Relaxed structures from a DFT study of the etch step *Ti + *NH2 + HCl(g) → *Ti-Cl + NH3(g) (HCl turning NH2 into NH3; once the site has reacted with 2 HCl) on bare TiN(100)

They can include metastable forms and reference structures, such as a clean host or a free molecule. Learned potentials proposed many of the starting structures, and made any amorphous part.

A slab (Cl3H3N52Ti52), relaxed in r2SCAN+rVV10 with the first 52 atoms held:
110
Lattice="10.77 0 0 0 10.77 0 0 0 22.5" pbc="T T F"
N 0 0 6
Ti 2.071 0.414 6
N 4.142 0.828 6
Ti 6.213 1.243 6
N 8.285 1.657 6
Ti 10.356 2.071 6
N 1.657 2.485 6
Ti 3.728 2.9 6
N 5.799 3.314 6
Ti 7.87 3.728 6
N 9.941 4.142 6
Ti 1.243 4.557 6
N 3.314 4.971 6
Ti 5.385 5.385 6
N 7.456 5.799 6
Ti 9.527 6.213 6
N 0.828 6.628 6
Ti 2.9 7.042 6
N 4.971 7.456 6
Ti 7.042 7.87 6
N 9.113 8.285 6
Ti 0.414 8.699 6
N 2.485 9.113 6
Ti 4.557 9.527 6
N 6.628 9.941 6
Ti 8.699 10.356 6
Ti 0 0 8.112
N 2.071 0.414 8.112
Ti 4.142 0.828 8.112
N 6.213 1.243 8.112
Ti 8.285 1.657 8.112
N 10.356 2.071 8.112
Ti 1.657 2.485 8.112
N 3.728 2.9 8.112
Ti 5.799 3.314 8.112
N 7.87 3.728 8.112
Ti 9.941 4.142 8.112
N 1.243 4.557 8.112
Ti 3.314 4.971 8.112
N 5.385 5.385 8.112
Ti 7.456 5.799 8.112
N 9.527 6.213 8.112
Ti 0.828 6.628 8.112
N 2.9 7.042 8.112
Ti 4.971 7.456 8.112
N 7.042 7.87 8.112
Ti 9.113 8.285 8.112
N 0.414 8.699 8.112
Ti 2.485 9.113 8.112
N 4.557 9.527 8.112
Ti 6.628 9.941 8.112
N 8.699 10.356 8.112
Ti 0.41 8.73 10.147
N 4.131 0.827 10.245
Ti 6.216 1.248 10.22
N 8.29 1.656 10.244
Ti 10.378 2.031 10.243
Ti 3.713 2.894 10.212
N 5.802 3.314 10.233
Ti 7.894 3.733 10.214
Ti 1.226 4.54 10.212
N 3.31 4.973 10.239
Ti 5.389 5.381 10.21
N 7.463 5.799 10.237
Ti 9.542 6.222 10.232
N 0.827 6.63 10.248
Ti 2.88 7.049 10.234
N 4.969 7.457 10.237
Ti 7.049 7.868 10.212
Ti 4.541 9.53 10.213
N 6.63 9.942 10.242
Ti 8.74 10.357 10.229
Ti 2.031 0.408 10.251
N 1.656 2.484 10.258
N 9.946 4.134 10.257
N 9.119 8.289 10.262
N 2.476 9.116 10.265
N 0.002 10.763 10.27
Ti 4.154 0.846 12.234
Ti 8.243 1.66 12.239
Ti 5.795 3.318 12.223
Ti 3.333 4.981 12.229
Ti 7.465 5.78 12.23
Ti 4.972 7.437 12.226
Ti 6.612 9.954 12.225
N 10.346 2.096 12.348
Ti 1.709 2.51 12.323
N 3.755 2.907 12.329
N 7.851 3.726 12.346
Ti 9.92 4.146 12.346
N 1.253 4.586 12.317
N 9.528 6.234 12.349
Ti 0.85 6.528 12.271
Ti 9.008 8.267 12.278
Ti 2.587 9.139 12.29
N 8.692 10.336 12.342
N 2.062 0.399 12.384
N 6.206 1.244 12.387
N 5.392 5.385 12.375
N 2.899 7.049 12.38
N 7.052 7.875 12.374
N 4.544 9.526 12.375
Ti 10.707 0.201 12.681
Cl 0.467 8.414 13.924
N 10.49 0.493 14.565
Cl 1.998 2.914 14.91
Cl 9.915 4.167 14.881
H 10.36 1.408 14.976
H 0.666 3.533 14.983
H 10.52 10.564 15.296

A slab (Cl3H3N52Ti52), relaxed in r2SCAN+rVV10 with the first 52 atoms held:
110
Lattice="10.77 0 0 0 10.77 0 0 0 22.5" pbc="T T F"
N 0 0 6
Ti 2.071 0.414 6
N 4.142 0.828 6
Ti 6.213 1.243 6
N 8.285 1.657 6
Ti 10.356 2.071 6
N 1.657 2.485 6
Ti 3.728 2.9 6
N 5.799 3.314 6
Ti 7.87 3.728 6
N 9.941 4.142 6
Ti 1.243 4.557 6
N 3.314 4.971 6
Ti 5.385 5.385 6
N 7.456 5.799 6
Ti 9.527 6.213 6
N 0.828 6.628 6
Ti 2.9 7.042 6
N 4.971 7.456 6
Ti 7.042 7.87 6
N 9.113 8.285 6
Ti 0.414 8.699 6
N 2.485 9.113 6
Ti 4.557 9.527 6
N 6.628 9.941 6
Ti 8.699 10.356 6
Ti 0 0 8.112
N 2.071 0.414 8.112
Ti 4.142 0.828 8.112
N 6.213 1.243 8.112
Ti 8.285 1.657 8.112
N 10.356 2.071 8.112
Ti 1.657 2.485 8.112
N 3.728 2.9 8.112
Ti 5.799 3.314 8.112
N 7.87 3.728 8.112
Ti 9.941 4.142 8.112
N 1.243 4.557 8.112
Ti 3.314 4.971 8.112
N 5.385 5.385 8.112
Ti 7.456 5.799 8.112
N 9.527 6.213 8.112
Ti 0.828 6.628 8.112
N 2.9 7.042 8.112
Ti 4.971 7.456 8.112
N 7.042 7.87 8.112
Ti 9.113 8.285 8.112
N 0.414 8.699 8.112
Ti 2.485 9.113 8.112
N 4.557 9.527 8.112
Ti 6.628 9.941 8.112
N 8.699 10.356 8.112
Ti 2.06 0.394 10.216
N 4.146 0.833 10.231
Ti 6.23 1.245 10.212
N 8.294 1.65 10.246
Ti 10.355 2.075 10.225
N 1.661 2.49 10.231
Ti 3.734 2.912 10.206
N 5.81 3.321 10.236
Ti 7.896 3.731 10.217
Ti 1.216 4.571 10.206
N 3.312 4.979 10.24
Ti 5.389 5.403 10.221
N 7.457 5.799 10.248
Ti 9.538 6.199 10.248
Ti 2.893 7.062 10.235
Ti 7.014 7.864 10.213
Ti 0.427 8.698 10.168
Ti 4.539 9.517 10.222
N 6.624 9.94 10.246
Ti 8.724 10.35 10.241
N 9.945 4.137 10.274
N 0.825 6.631 10.265
N 4.96 7.459 10.263
N 9.105 8.273 10.251
N 2.477 9.113 10.267
N 0.003 10.764 10.264
Ti 4.158 0.866 12.211
Ti 8.293 1.635 12.246
Ti 1.671 2.514 12.213
Ti 5.809 3.312 12.225
Ti 3.352 4.97 12.228
Ti 8.959 8.252 12.234
Ti 6.616 9.956 12.24
Ti 0.028 0.041 12.34
N 2.127 0.497 12.294
N 10.372 2.025 12.33
N 7.853 3.715 12.326
N 1.252 4.542 12.325
N 5.391 5.37 12.347
Ti 7.452 5.779 12.25
Ti 0.872 6.465 12.323
N 2.852 7.071 12.311
Ti 2.534 9.171 12.345
N 4.533 9.556 12.339
N 6.221 1.247 12.383
N 3.742 2.916 12.362
N 9.549 6.26 12.401
Ti 4.943 7.449 12.38
N 7.027 7.868 12.368
N 8.736 10.313 12.411
Ti 9.91 4.134 12.468
N 0.997 9.586 13.819
H 0.565 8.837 14.349
H 1.415 10.212 14.51
Cl 9.84 3.987 14.797
Cl 4.571 7.433 14.842
H 2.744 6.951 14.914
Cl 1.442 6.472 14.985

A slab (Cl3H3N52Ti52), relaxed in r2SCAN+rVV10 with the first 52 atoms held:
110
Lattice="10.77 0 0 0 10.77 0 0 0 22.5" pbc="T T F"
N 0 0 6
Ti 2.071 0.414 6
N 4.142 0.828 6
Ti 6.213 1.243 6
N 8.285 1.657 6
Ti 10.356 2.071 6
N 1.657 2.485 6
Ti 3.728 2.9 6
N 5.799 3.314 6
Ti 7.87 3.728 6
N 9.941 4.142 6
Ti 1.243 4.557 6
N 3.314 4.971 6
Ti 5.385 5.385 6
N 7.456 5.799 6
Ti 9.527 6.213 6
N 0.828 6.628 6
Ti 2.9 7.042 6
N 4.971 7.456 6
Ti 7.042 7.87 6
N 9.113 8.285 6
Ti 0.414 8.699 6
N 2.485 9.113 6
Ti 4.557 9.527 6
N 6.628 9.941 6
Ti 8.699 10.356 6
Ti 0 0 8.112
N 2.071 0.414 8.112
Ti 4.142 0.828 8.112
N 6.213 1.243 8.112
Ti 8.285 1.657 8.112
N 10.356 2.071 8.112
Ti 1.657 2.485 8.112
N 3.728 2.9 8.112
Ti 5.799 3.314 8.112
N 7.87 3.728 8.112
Ti 9.941 4.142 8.112
N 1.243 4.557 8.112
Ti 3.314 4.971 8.112
N 5.385 5.385 8.112
Ti 7.456 5.799 8.112
N 9.527 6.213 8.112
Ti 0.828 6.628 8.112
N 2.9 7.042 8.112
Ti 4.971 7.456 8.112
N 7.042 7.87 8.112
Ti 9.113 8.285 8.112
N 0.414 8.699 8.112
Ti 2.485 9.113 8.112
N 4.557 9.527 8.112
Ti 6.628 9.941 8.112
N 8.699 10.356 8.112
Ti 2.059 0.39 10.216
N 4.145 0.835 10.23
Ti 6.228 1.251 10.214
N 8.295 1.647 10.244
Ti 10.356 2.069 10.218
N 1.66 2.488 10.229
Ti 3.734 2.908 10.208
N 5.81 3.32 10.234
Ti 7.895 3.733 10.213
Ti 1.216 4.567 10.203
N 3.31 4.979 10.237
Ti 5.39 5.385 10.214
N 7.459 5.8 10.245
Ti 2.867 7.06 10.249
N 4.966 7.462 10.243
Ti 7.069 7.875 10.213
Ti 0.394 8.695 10.182
Ti 4.539 9.536 10.217
N 6.626 9.943 10.243
Ti 8.726 10.332 10.238
N 9.944 4.138 10.271
Ti 9.538 6.219 10.254
N 0.819 6.631 10.261
N 9.116 8.278 10.28
N 2.474 9.111 10.267
N 0.002 10.762 10.267
Ti 4.157 0.861 12.212
Ti 8.288 1.644 12.239
Ti 1.676 2.515 12.21
Ti 5.804 3.315 12.226
Ti 3.347 4.981 12.226
Ti 7.457 5.765 12.243
Ti 4.951 7.455 12.228
Ti 6.618 9.972 12.232
Ti 0.028 0.056 12.338
N 2.129 0.501 12.286
N 10.372 2.029 12.328
N 7.853 3.715 12.33
N 1.255 4.541 12.327
Ti 0.856 6.455 12.306
N 7.004 7.864 12.33
Ti 2.53 9.166 12.341
N 6.219 1.251 12.381
N 3.742 2.917 12.363
N 5.387 5.386 12.38
N 9.537 6.222 12.357
N 2.865 7.072 12.396
N 4.535 9.539 12.379
N 8.724 10.343 12.366
Ti 9.908 4.113 12.456
Ti 8.924 8.248 12.465
N 1.026 9.601 13.829
H 0.414 8.976 14.35
H 1.401 10.274 14.5
Cl 9.876 3.965 14.798
Cl 8.965 8.265 14.802
Cl 1.164 6.376 15.033
H 1.97 7.383 14.996

A slab (Cl2H2N52Ti52), relaxed in r2SCAN+rVV10 with the first 52 atoms held:
108
Lattice="10.77 0 0 0 10.77 0 0 0 22.5" pbc="T T F"
N 0 0 6
Ti 2.071 0.414 6
N 4.142 0.828 6
Ti 6.213 1.243 6
N 8.285 1.657 6
Ti 10.356 2.071 6
N 1.657 2.485 6
Ti 3.728 2.9 6
N 5.799 3.314 6
Ti 7.87 3.728 6
N 9.941 4.142 6
Ti 1.243 4.557 6
N 3.314 4.971 6
Ti 5.385 5.385 6
N 7.456 5.799 6
Ti 9.527 6.213 6
N 0.828 6.628 6
Ti 2.9 7.042 6
N 4.971 7.456 6
Ti 7.042 7.87 6
N 9.113 8.285 6
Ti 0.414 8.699 6
N 2.485 9.113 6
Ti 4.557 9.527 6
N 6.628 9.941 6
Ti 8.699 10.356 6
Ti 0 0 8.112
N 2.071 0.414 8.112
Ti 4.142 0.828 8.112
N 6.213 1.243 8.112
Ti 8.285 1.657 8.112
N 10.356 2.071 8.112
Ti 1.657 2.485 8.112
N 3.728 2.9 8.112
Ti 5.799 3.314 8.112
N 7.87 3.728 8.112
Ti 9.941 4.142 8.112
N 1.243 4.557 8.112
Ti 3.314 4.971 8.112
N 5.385 5.385 8.112
Ti 7.456 5.799 8.112
N 9.527 6.213 8.112
Ti 0.828 6.628 8.112
N 2.9 7.042 8.112
Ti 4.971 7.456 8.112
N 7.042 7.87 8.112
Ti 9.113 8.285 8.112
N 0.414 8.699 8.112
Ti 2.485 9.113 8.112
N 4.557 9.527 8.112
Ti 6.628 9.941 8.112
N 8.699 10.356 8.112
Ti 0.408 8.726 10.145
Ti 2.033 0.395 10.237
N 4.132 0.828 10.243
Ti 6.217 1.249 10.221
N 8.286 1.655 10.243
Ti 10.36 2.033 10.223
N 1.656 2.484 10.245
Ti 3.725 2.898 10.216
N 5.804 3.315 10.235
Ti 7.897 3.737 10.214
Ti 1.216 4.552 10.204
N 3.309 4.972 10.239
Ti 5.392 5.381 10.211
N 7.464 5.801 10.241
Ti 9.544 6.217 10.234
Ti 2.881 7.049 10.235
N 4.971 7.458 10.238
Ti 7.053 7.868 10.215
Ti 4.546 9.532 10.214
N 6.632 9.943 10.244
Ti 8.74 10.356 10.234
N 9.944 4.137 10.267
N 0.827 6.632 10.253
N 9.121 8.288 10.266
N 2.477 9.113 10.264
N 0.001 10.762 10.265
Ti 4.148 0.85 12.233
Ti 8.247 1.662 12.238
Ti 1.686 2.504 12.236
Ti 5.789 3.316 12.228
Ti 3.336 4.978 12.224
Ti 7.469 5.779 12.235
Ti 4.974 7.439 12.228
Ti 6.612 9.957 12.229
N 10.347 2.095 12.314
N 7.848 3.726 12.335
N 1.26 4.571 12.326
N 9.531 6.236 12.349
Ti 0.851 6.52 12.28
Ti 9.009 8.274 12.283
Ti 2.587 9.138 12.286
N 2.066 0.402 12.362
N 6.206 1.246 12.387
N 3.73 2.906 12.383
Ti 9.922 4.14 12.438
N 5.392 5.386 12.377
N 2.899 7.047 12.382
N 7.054 7.877 12.376
N 4.545 9.528 12.378
N 8.703 10.343 12.361
Ti 10.728 0.21 12.676
Cl 0.468 8.452 13.924
N 10.645 0.623 14.551
Cl 9.947 4.088 14.803
H 10.459 1.557 14.904
H 0.003 10.749 15.322

A slab (Cl3N51Ti52), relaxed in r2SCAN+rVV10 with the first 52 atoms held:
106
Lattice="10.77 0 0 0 10.77 0 0 0 22.5" pbc="T T F"
N 0 0 6
Ti 2.071 0.414 6
N 4.142 0.828 6
Ti 6.213 1.243 6
N 8.285 1.657 6
Ti 10.356 2.071 6
N 1.657 2.485 6
Ti 3.728 2.9 6
N 5.799 3.314 6
Ti 7.87 3.728 6
N 9.941 4.142 6
Ti 1.243 4.557 6
N 3.314 4.971 6
Ti 5.385 5.385 6
N 7.456 5.799 6
Ti 9.527 6.213 6
N 0.828 6.628 6
Ti 2.9 7.042 6
N 4.971 7.456 6
Ti 7.042 7.87 6
N 9.113 8.285 6
Ti 0.414 8.699 6
N 2.485 9.113 6
Ti 4.557 9.527 6
N 6.628 9.941 6
Ti 8.699 10.356 6
Ti 0 0 8.112
N 2.071 0.414 8.112
Ti 4.142 0.828 8.112
N 6.213 1.243 8.112
Ti 8.285 1.657 8.112
N 10.356 2.071 8.112
Ti 1.657 2.485 8.112
N 3.728 2.9 8.112
Ti 5.799 3.314 8.112
N 7.87 3.728 8.112
Ti 9.941 4.142 8.112
N 1.243 4.557 8.112
Ti 3.314 4.971 8.112
N 5.385 5.385 8.112
Ti 7.456 5.799 8.112
N 9.527 6.213 8.112
Ti 0.828 6.628 8.112
N 2.9 7.042 8.112
Ti 4.971 7.456 8.112
N 7.042 7.87 8.112
Ti 9.113 8.285 8.112
N 0.414 8.699 8.112
Ti 2.485 9.113 8.112
N 4.557 9.527 8.112
Ti 6.628 9.941 8.112
N 8.699 10.356 8.112
Ti 0.437 8.699 10.149
Ti 2.063 0.379 10.245
N 4.136 0.83 10.241
Ti 6.213 1.25 10.214
N 8.286 1.653 10.24
Ti 10.351 2.083 10.216
N 1.655 2.483 10.249
Ti 3.722 2.897 10.218
N 5.802 3.316 10.236
Ti 7.894 3.734 10.212
Ti 1.218 4.564 10.213
N 3.307 4.977 10.246
Ti 5.387 5.38 10.216
N 7.459 5.799 10.241
Ti 9.541 6.208 10.234
Ti 2.881 7.07 10.245
N 4.971 7.455 10.242
Ti 7.045 7.867 10.205
N 9.116 8.281 10.25
Ti 4.511 9.523 10.21
N 6.624 9.941 10.235
Ti 8.727 10.349 10.227
N 9.943 4.142 10.269
N 0.828 6.636 10.269
N 2.476 9.11 10.279
N 0.005 10.766 10.265
Ti 4.144 0.863 12.24
Ti 8.267 1.651 12.234
Ti 1.665 2.497 12.24
Ti 5.793 3.315 12.229
Ti 3.338 4.972 12.233
Ti 7.462 5.777 12.235
Ti 4.985 7.429 12.237
Ti 6.625 9.96 12.218
Ti 10.75 0.087 12.289
N 10.36 2.037 12.333
N 7.852 3.72 12.329
N 1.254 4.574 12.332
N 9.525 6.222 12.342
Ti 0.846 6.524 12.298
Ti 8.999 8.267 12.274
N 4.601 9.539 12.29
N 2.059 0.403 12.378
N 6.209 1.25 12.376
N 3.726 2.91 12.379
N 5.389 5.38 12.377
N 2.888 7.053 12.382
N 7.046 7.87 12.365
N 8.696 10.353 12.371
Ti 9.915 4.138 12.463
Ti 2.685 9.155 12.537
Cl 0.11 8.646 13.873
Cl 9.938 4.099 14.789
Cl 3.13 9.257 14.843

A slab (Cl3N51Ti52), relaxed in r2SCAN+rVV10 with the first 52 atoms held:
106
Lattice="10.77 0 0 0 10.77 0 0 0 22.5" pbc="T T F"
N 0 0 6
Ti 2.071 0.414 6
N 4.142 0.828 6
Ti 6.213 1.243 6
N 8.285 1.657 6
Ti 10.356 2.071 6
N 1.657 2.485 6
Ti 3.728 2.9 6
N 5.799 3.314 6
Ti 7.87 3.728 6
N 9.941 4.142 6
Ti 1.243 4.557 6
N 3.314 4.971 6
Ti 5.385 5.385 6
N 7.456 5.799 6
Ti 9.527 6.213 6
N 0.828 6.628 6
Ti 2.9 7.042 6
N 4.971 7.456 6
Ti 7.042 7.87 6
N 9.113 8.285 6
Ti 0.414 8.699 6
N 2.485 9.113 6
Ti 4.557 9.527 6
N 6.628 9.941 6
Ti 8.699 10.356 6
Ti 0 0 8.112
N 2.071 0.414 8.112
Ti 4.142 0.828 8.112
N 6.213 1.243 8.112
Ti 8.285 1.657 8.112
N 10.356 2.071 8.112
Ti 1.657 2.485 8.112
N 3.728 2.9 8.112
Ti 5.799 3.314 8.112
N 7.87 3.728 8.112
Ti 9.941 4.142 8.112
N 1.243 4.557 8.112
Ti 3.314 4.971 8.112
N 5.385 5.385 8.112
Ti 7.456 5.799 8.112
N 9.527 6.213 8.112
Ti 0.828 6.628 8.112
N 2.9 7.042 8.112
Ti 4.971 7.456 8.112
N 7.042 7.87 8.112
Ti 9.113 8.285 8.112
N 0.414 8.699 8.112
Ti 2.485 9.113 8.112
N 4.557 9.527 8.112
Ti 6.628 9.941 8.112
N 8.699 10.356 8.112
Ti 0.414 8.699 10.139
Ti 2.053 0.421 10.235
N 4.137 0.828 10.243
Ti 6.209 1.247 10.218
N 8.29 1.657 10.244
Ti 10.376 2.093 10.218
Ti 3.697 2.895 10.206
N 5.799 3.314 10.237
Ti 7.902 3.734 10.207
Ti 1.224 4.535 10.217
N 3.309 4.971 10.244
Ti 5.39 5.38 10.217
N 7.462 5.799 10.243
Ti 9.545 6.207 10.235
Ti 2.884 7.043 10.24
N 4.973 7.455 10.24
Ti 7.05 7.869 10.211
Ti 4.549 9.529 10.212
N 6.627 9.942 10.239
Ti 8.715 10.356 10.24
N 10.768 0.002 10.26
N 1.655 2.484 10.275
N 9.943 4.144 10.275
N 0.83 6.626 10.26
N 9.117 8.284 10.257
N 2.482 9.114 10.256
Ti 4.134 0.849 12.239
Ti 8.261 1.653 12.236
Ti 5.799 3.314 12.221
Ti 3.336 4.975 12.236
Ti 7.466 5.778 12.239
Ti 4.973 7.436 12.231
Ti 6.626 9.961 12.231
Ti 10.747 0.103 12.283
N 2.059 0.379 12.34
N 10.353 2.049 12.335
N 3.752 2.91 12.306
N 7.846 3.717 12.306
N 1.245 4.578 12.335
N 9.539 6.249 12.341
Ti 0.851 6.525 12.283
Ti 9.007 8.271 12.276
Ti 2.592 9.128 12.276
N 6.205 1.248 12.38
N 5.393 5.38 12.378
N 2.889 7.051 12.4
N 7.052 7.872 12.368
N 4.547 9.526 12.368
N 8.71 10.347 12.4
Ti 1.686 2.486 12.479
Ti 9.914 4.143 12.478
Cl 0.417 8.701 13.867
Cl 1.905 2.374 14.778
Cl 9.692 4.253 14.777

A slab (Cl3N51Ti52), relaxed in r2SCAN+rVV10 with the first 52 atoms held:
106
Lattice="10.77 0 0 0 10.77 0 0 0 22.5" pbc="T T F"
N 0 0 6
Ti 2.07 0.41 6
N 4.14 0.83 6
Ti 6.21 1.24 6
N 8.28 1.66 6
Ti 10.36 2.07 6
N 1.66 2.49 6
Ti 3.73 2.9 6
N 5.8 3.31 6
Ti 7.87 3.73 6
N 9.94 4.14 6
Ti 1.24 4.56 6
N 3.31 4.97 6
Ti 5.38 5.38 6
N 7.46 5.8 6
Ti 9.53 6.21 6
N 0.83 6.63 6
Ti 2.9 7.04 6
N 4.97 7.46 6
Ti 7.04 7.87 6
N 9.11 8.28 6
Ti 0.41 8.7 6
N 2.49 9.11 6
Ti 4.56 9.53 6
N 6.63 9.94 6
Ti 8.7 10.36 6
Ti 0 0 8.11
N 2.07 0.41 8.11
Ti 4.14 0.83 8.11
N 6.21 1.24 8.11
Ti 8.28 1.66 8.11
N 10.36 2.07 8.11
Ti 1.66 2.49 8.11
N 3.73 2.9 8.11
Ti 5.8 3.31 8.11
N 7.87 3.73 8.11
Ti 9.94 4.14 8.11
N 1.24 4.56 8.11
Ti 3.31 4.97 8.11
N 5.38 5.38 8.11
Ti 7.46 5.8 8.11
N 9.53 6.21 8.11
Ti 0.83 6.63 8.11
N 2.9 7.04 8.11
Ti 4.97 7.46 8.11
N 7.04 7.87 8.11
Ti 9.11 8.28 8.11
N 0.41 8.7 8.11
Ti 2.49 9.11 8.11
N 4.56 9.53 8.11
Ti 6.63 9.94 8.11
N 8.7 10.36 8.11
Ti 0.437 8.699 10.146
Ti 2.063 0.378 10.242
N 4.136 0.83 10.24
Ti 6.213 1.25 10.212
N 8.286 1.653 10.238
Ti 10.351 2.083 10.213
N 1.655 2.483 10.247
Ti 3.722 2.897 10.216
N 5.801 3.315 10.234
Ti 7.893 3.733 10.21
Ti 1.218 4.564 10.212
N 3.306 4.977 10.244
Ti 5.387 5.38 10.213
N 7.459 5.799 10.239
Ti 9.541 6.208 10.232
Ti 2.881 7.069 10.242
N 4.971 7.454 10.24
Ti 7.045 7.867 10.203
N 9.116 8.281 10.248
Ti 4.511 9.523 10.209
N 6.624 9.941 10.234
Ti 8.727 10.349 10.225
N 9.943 4.141 10.267
N 0.828 6.636 10.267
N 2.476 9.11 10.277
N 0.005 10.766 10.263
Ti 4.143 0.863 12.238
Ti 8.267 1.651 12.232
Ti 1.665 2.497 12.238
Ti 5.793 3.315 12.227
Ti 3.337 4.972 12.231
Ti 7.462 5.777 12.233
Ti 4.985 7.429 12.235
Ti 6.625 9.96 12.216
Ti 10.749 0.087 12.287
N 10.36 2.037 12.331
N 7.852 3.72 12.327
N 1.253 4.574 12.33
N 9.525 6.222 12.341
Ti 0.846 6.524 12.296
Ti 8.998 8.267 12.272
N 4.601 9.539 12.288
N 2.059 0.403 12.376
N 6.209 1.25 12.374
N 3.726 2.909 12.377
N 5.389 5.38 12.375
N 2.888 7.053 12.38
N 7.046 7.869 12.363
N 8.696 10.353 12.369
Ti 9.915 4.138 12.461
Ti 2.686 9.154 12.536
Cl 0.11 8.647 13.87
Cl 9.94 4.097 14.787
Cl 3.133 9.251 14.841

A slab (Cl3N51Ti52), relaxed in r2SCAN+rVV10 with the first 52 atoms held:
106
Lattice="10.77 0 0 0 10.77 0 0 0 22.5" pbc="T T F"
N 0 0 6
Ti 2.071 0.414 6
N 4.142 0.828 6
Ti 6.213 1.243 6
N 8.285 1.657 6
Ti 10.356 2.071 6
N 1.657 2.485 6
Ti 3.728 2.9 6
N 5.799 3.314 6
Ti 7.87 3.728 6
N 9.941 4.142 6
Ti 1.243 4.557 6
N 3.314 4.971 6
Ti 5.385 5.385 6
N 7.456 5.799 6
Ti 9.527 6.213 6
N 0.828 6.628 6
Ti 2.9 7.042 6
N 4.971 7.456 6
Ti 7.042 7.87 6
N 9.113 8.285 6
Ti 0.414 8.699 6
N 2.485 9.113 6
Ti 4.557 9.527 6
N 6.628 9.941 6
Ti 8.699 10.356 6
Ti 0 0 8.112
N 2.071 0.414 8.112
Ti 4.142 0.828 8.112
N 6.213 1.243 8.112
Ti 8.285 1.657 8.112
N 10.356 2.071 8.112
Ti 1.657 2.485 8.112
N 3.728 2.9 8.112
Ti 5.799 3.314 8.112
N 7.87 3.728 8.112
Ti 9.941 4.142 8.112
N 1.243 4.557 8.112
Ti 3.314 4.971 8.112
N 5.385 5.385 8.112
Ti 7.456 5.799 8.112
N 9.527 6.213 8.112
Ti 0.828 6.628 8.112
N 2.9 7.042 8.112
Ti 4.971 7.456 8.112
N 7.042 7.87 8.112
Ti 9.113 8.285 8.112
N 0.414 8.699 8.112
Ti 2.485 9.113 8.112
N 4.557 9.527 8.112
Ti 6.628 9.941 8.112
N 8.699 10.356 8.112
Ti 0.387 8.691 10.149
Ti 2.061 0.394 10.235
N 4.139 0.829 10.237
Ti 6.217 1.249 10.22
N 8.288 1.649 10.246
Ti 10.35 2.081 10.214
N 1.655 2.486 10.244
Ti 3.726 2.9 10.213
N 5.806 3.315 10.236
Ti 7.897 3.735 10.216
Ti 1.215 4.565 10.214
N 3.308 4.975 10.239
Ti 5.39 5.379 10.21
N 7.462 5.798 10.245
Ti 9.539 6.226 10.25
Ti 2.871 7.051 10.231
N 4.976 7.457 10.236
Ti 7.094 7.876 10.211
N 2.482 9.111 10.248
Ti 4.556 9.532 10.205
N 6.63 9.943 10.242
Ti 8.719 10.331 10.24
N 9.942 4.146 10.276
N 0.822 6.636 10.27
N 9.123 8.283 10.278
N 0 10.765 10.265
Ti 4.139 0.848 12.229
Ti 8.269 1.659 12.239
Ti 1.67 2.495 12.235
Ti 5.794 3.308 12.229
Ti 3.341 4.979 12.225
Ti 7.455 5.762 12.243
Ti 4.976 7.439 12.218
Ti 6.615 9.97 12.237
Ti 10.755 0.088 12.288
N 10.361 2.039 12.332
N 7.854 3.717 12.333
N 1.255 4.573 12.332
Ti 0.849 6.524 12.3
N 6.999 7.859 12.292
Ti 2.6 9.135 12.277
N 2.072 0.419 12.374
N 6.21 1.249 12.38
N 3.729 2.908 12.375
N 5.389 5.379 12.375
N 9.534 6.241 12.354
N 2.901 7.043 12.375
N 4.554 9.53 12.367
N 8.711 10.343 12.372
Ti 9.921 4.128 12.475
Ti 8.911 8.248 12.551
Cl 0.72 8.768 13.88
Cl 9.94 4.092 14.789
Cl 8.465 8.187 14.843
